Relaxed structures: ZrNi6Al

Biaxial strain was applied to ZrNi6Al in the (110) plane. Positive strain is tensile. The atoms and the rest of the lattice relaxed, so that the only stress is the imposed one.

ZrNi6Al (P4/mmm), -3% biaxial strain in the (110) plane, relaxed in r2SCAN:
{"group": "Cmmm", "cell": {"a": 5.025, "b": 5.334, "c": 6.86}, "sites": [["Al", "2d", 0, 0, 0.5], ["Ni", "2b", 0, 0.5, 0], ["Ni", "2c", 0, 0.5, 0.5], ["Ni", "8m", 0.25, 0.25, 0.2667], ["Zr", "2a", 0, 0, 0]]}

ZrNi6Al (P4/mmm), -3% biaxial strain in the (110) plane, relaxed in PBEsol:
{"group": "Cmmm", "cell": {"a": 4.999, "b": 5.306, "c": 6.862}, "sites": [["Al", "2d", 0, 0, 0.5], ["Ni", "2b", 0, 0.5, 0], ["Ni", "2c", 0, 0.5, 0.5], ["Ni", "8m", 0.25, 0.25, 0.2652], ["Zr", "2a", 0, 0, 0]]}

ZrNi6Al (P4/mmm), -3% biaxial strain in the (110) plane, relaxed in HSE06:
{"group": "Cmmm", "cell": {"a": 5.009, "b": 5.316, "c": 6.878}, "sites": [["Al", "2d", 0, 0, 0.5], ["Ni", "2b", 0, 0.5, 0], ["Ni", "2c", 0, 0.5, 0.5], ["Ni", "8m", 0.25, 0.25, 0.2657], ["Zr", "2a", 0, 0, 0]]}

ZrNi6Al (P4/mmm), -1.5% biaxial strain in the (110) plane, relaxed in r2SCAN:
{"group": "Cmmm", "cell": {"a": 5.103, "b": 5.25, "c": 6.966}, "sites": [["Al", "2d", 0, 0, 0.5], ["Ni", "2b", 0, 0.5, 0], ["Ni", "2c", 0, 0.5, 0.5], ["Ni", "8m", 0.25, 0.25, 0.2662], ["Zr", "2a", 0, 0, 0]]}

ZrNi6Al (P4/mmm), -1.5% biaxial strain in the (110) plane, relaxed in PBEsol:
{"group": "Cmmm", "cell": {"a": 5.077, "b": 5.223, "c": 6.968}, "sites": [["Al", "2d", 0, 0, 0.5], ["Ni", "2b", 0, 0.5, 0], ["Ni", "2c", 0, 0.5, 0.5], ["Ni", "8m", 0.25, 0.25, 0.2647], ["Zr", "2a", 0, 0, 0]]}

ZrNi6Al (P4/mmm), -1.5% biaxial strain in the (110) plane, relaxed in HSE06:
{"group": "Cmmm", "cell": {"a": 5.087, "b": 5.234, "c": 6.984}, "sites": [["Al", "2d", 0, 0, 0.5], ["Ni", "2b", 0, 0.5, 0], ["Ni", "2c", 0, 0.5, 0.5], ["Ni", "8m", 0.25, 0.25, 0.2651], ["Zr", "2a", 0, 0, 0]]}

ZrNi6Al (P4/mmm), +1.5% biaxial strain in the (110) plane, relaxed in r2SCAN:
{"group": "Cmmm", "cell": {"a": 5.121, "b": 5.258, "c": 7.179}, "sites": [["Al", "2d", 0, 0, 0.5], ["Ni", "2b", 0, 0.5, 0], ["Ni", "2c", 0, 0.5, 0.5], ["Ni", "8m", 0.25, 0.25, 0.2656], ["Zr", "2a", 0, 0, 0]]}

ZrNi6Al (P4/mmm), +1.5% biaxial strain in the (110) plane, relaxed in PBEsol:
{"group": "Cmmm", "cell": {"a": 5.095, "b": 5.231, "c": 7.18}, "sites": [["Al", "2d", 0, 0, 0.5], ["Ni", "2b", 0, 0.5, 0], ["Ni", "2c", 0, 0.5, 0.5], ["Ni", "8m", 0.25, 0.25, 0.264], ["Zr", "2a", 0, 0, 0]]}

ZrNi6Al (P4/mmm), +1.5% biaxial strain in the (110) plane, relaxed in HSE06:
{"group": "Cmmm", "cell": {"a": 5.105, "b": 5.242, "c": 7.197}, "sites": [["Al", "2d", 0, 0, 0.5], ["Ni", "2b", 0, 0.5, 0], ["Ni", "2c", 0, 0.5, 0.5], ["Ni", "8m", 0.25, 0.25, 0.2642], ["Zr", "2a", 0, 0, 0]]}

ZrNi6Al (P4/mmm), +3% biaxial strain in the (110) plane, relaxed in r2SCAN:
{"group": "Cmmm", "cell": {"a": 5.07, "b": 5.336, "c": 7.285}, "sites": [["Al", "2d", 0, 0, 0.5], ["Ni", "2b", 0, 0.5, 0], ["Ni", "2c", 0, 0.5, 0.5], ["Ni", "8m", 0.25, 0.25, 0.2654], ["Zr", "2a", 0, 0, 0]]}

ZrNi6Al (P4/mmm), +3% biaxial strain in the (110) plane, relaxed in PBEsol:
{"group": "Cmmm", "cell": {"a": 5.045, "b": 5.309, "c": 7.287}, "sites": [["Al", "2d", 0, 0, 0.5], ["Ni", "2b", 0, 0.5, 0], ["Ni", "2c", 0, 0.5, 0.5], ["Ni", "8m", 0.25, 0.25, 0.2637], ["Zr", "2a", 0, 0, 0]]}

ZrNi6Al (P4/mmm), +3% biaxial strain in the (110) plane, relaxed in HSE06:
{"group": "Cmmm", "cell": {"a": 5.054, "b": 5.319, "c": 7.303}, "sites": [["Al", "2d", 0, 0, 0.5], ["Ni", "2b", 0, 0.5, 0], ["Ni", "2c", 0, 0.5, 0.5], ["Ni", "8m", 0.25, 0.25, 0.2638], ["Zr", "2a", 0, 0, 0]]}

ZrNi6Al (P4/mmm), +3% biaxial strain in the (110) plane, other dimensions held, relaxed in r2SCAN:
{"group": "Cmmm", "cell": {"a": 5.18, "b": 5.336, "c": 7.285}, "sites": [["Al", "2d", 0, 0, 0.5], ["Ni", "2b", 0, 0.5, 0], ["Ni", "2c", 0, 0.5, 0.5], ["Ni", "8m", 0.25, 0.25, 0.2656], ["Zr", "2a", 0, 0, 0]]}

ZrNi6Al (P4/mmm), +3% biaxial strain in the (110) plane, other dimensions held, relaxed in PBEsol:
{"group": "Cmmm", "cell": {"a": 5.154, "b": 5.309, "c": 7.287}, "sites": [["Al", "2d", 0, 0, 0.5], ["Ni", "2b", 0, 0.5, 0], ["Ni", "2c", 0, 0.5, 0.5], ["Ni", "8m", 0.25, 0.25, 0.2639], ["Zr", "2a", 0, 0, 0]]}

ZrNi6Al (P4/mmm), +3% biaxial strain in the (110) plane, other dimensions held, relaxed in HSE06:
{"group": "Cmmm", "cell": {"a": 5.164, "b": 5.319, "c": 7.303}, "sites": [["Al", "2d", 0, 0, 0.5], ["Ni", "2b", 0, 0.5, 0], ["Ni", "2c", 0, 0.5, 0.5], ["Ni", "8m", 0.25, 0.25, 0.264], ["Zr", "2a", 0, 0, 0]]}
